Relaxed surfaces of GaTi17O36 (Cmmm)

Miller indices refer to the conventional cell with roughly a = 6.5 Å, b = 19.5 Å, c = 8.9 Å. A slab's termination, or an adsorbate's site, needn't be the most stable one. Unless it was free, the lattice is the bulk crystal's, which may come from another functional.

A (010) slab with F added as an adsorbate (1 F, 1 Ga, 36 O and 17 Ti atoms), relaxed in r2SCAN with the first 33 atoms held:
55
Lattice="6.4939 0 0 0 8.8713 0 0 0 23.7522" pbc="T T F"
O 0 1.477 6.152
O 0 4.436 6.153
O 0 7.394 6.152
Ti 0 0 7.223
O 2.035 0 7.227
O 4.458 0 7.227
Ti 0 2.958 7.228
O 2.036 2.961 7.217
O 4.458 2.961 7.217
Ti 0 5.914 7.228
O 2.036 5.91 7.217
O 4.458 5.91 7.217
Ti 3.247 1.477 7.528
Ti 3.247 4.436 7.516
Ti 3.247 7.394 7.528
O 0 1.49 8.683
O 0 4.436 8.689
O 0 7.382 8.683
O 3.247 1.482 9.336
O 3.247 4.436 9.345
O 3.247 7.39 9.336
O 1.294 0 10.626
Ga 3.247 0 10.626
O 5.2 0 10.626
Ti 0 1.449 10.626
Ti 3.247 2.937 10.626
O 1.323 2.963 10.626
O 5.171 2.963 10.626
Ti 0 4.436 10.626
O 1.323 5.909 10.626
Ti 3.247 5.935 10.626
O 5.171 5.909 10.626
Ti 0 7.422 10.626
O 3.247 4.436 11.849
O 3.247 1.464 11.889
O 3.247 7.407 11.889
O 0 4.434 12.544
O 0.001 1.477 12.554
O 0 7.392 12.554
Ti 3.246 1.484 13.691
Ti 3.248 7.385 13.692
Ti 0 0 14.034
O 2.014 2.922 13.961
O 4.481 2.922 13.96
Ti 0 2.953 14.009
Ti 0.001 5.917 14.008
O 2.014 5.947 13.961
O 4.481 5.947 13.96
O 2.026 8.87 14.002
O 4.469 8.87 14.002
Ti 3.248 4.434 14.152
O 0 1.48 15.095
O 0 4.436 15.074
O 0 7.39 15.095
F 3.248 4.434 15.902

A (010) slab (1 Ga, 36 O and 17 Ti atoms), relaxed in r2SCAN with the first 33 atoms held:
54
Lattice="6.4939 0 0 0 8.8713 0 0 0 23.7522" pbc="T T F"
O 0 1.477 6.152
O 0 4.436 6.153
O 0 7.394 6.152
Ti 0 0 7.223
O 2.035 0 7.227
O 4.458 0 7.227
Ti 0 2.958 7.228
O 2.036 2.961 7.217
O 4.458 2.961 7.217
Ti 0 5.914 7.228
O 2.036 5.91 7.217
O 4.458 5.91 7.217
Ti 3.247 1.477 7.528
Ti 3.247 4.436 7.516
Ti 3.247 7.394 7.528
O 0 1.49 8.683
O 0 4.436 8.689
O 0 7.382 8.683
O 3.247 1.482 9.336
O 3.247 4.436 9.345
O 3.247 7.39 9.336
O 1.294 0 10.626
Ga 3.247 0 10.626
O 5.2 0 10.626
Ti 0 1.449 10.626
Ti 3.247 2.937 10.626
O 1.323 2.963 10.626
O 5.171 2.963 10.626
Ti 0 4.436 10.626
O 1.323 5.909 10.626
Ti 3.247 5.935 10.626
O 5.171 5.909 10.626
Ti 0 7.422 10.626
O 3.247 1.479 11.917
O 3.247 4.436 11.907
O 3.247 7.391 11.917
O 0 1.489 12.57
O 0 4.434 12.563
O 0 7.38 12.57
Ti 3.246 1.475 13.724
Ti 3.248 4.434 13.735
Ti 3.247 7.393 13.724
Ti 0 0 14.027
Ti 0 2.957 14.025
O 2.036 2.96 14.034
O 4.458 2.96 14.033
Ti 0.001 5.914 14.024
O 2.036 5.909 14.033
O 4.458 5.909 14.033
O 2.035 8.87 14.026
O 4.459 8.87 14.026
O 0 1.477 15.101
O 0 4.436 15.1
O 0 7.394 15.1
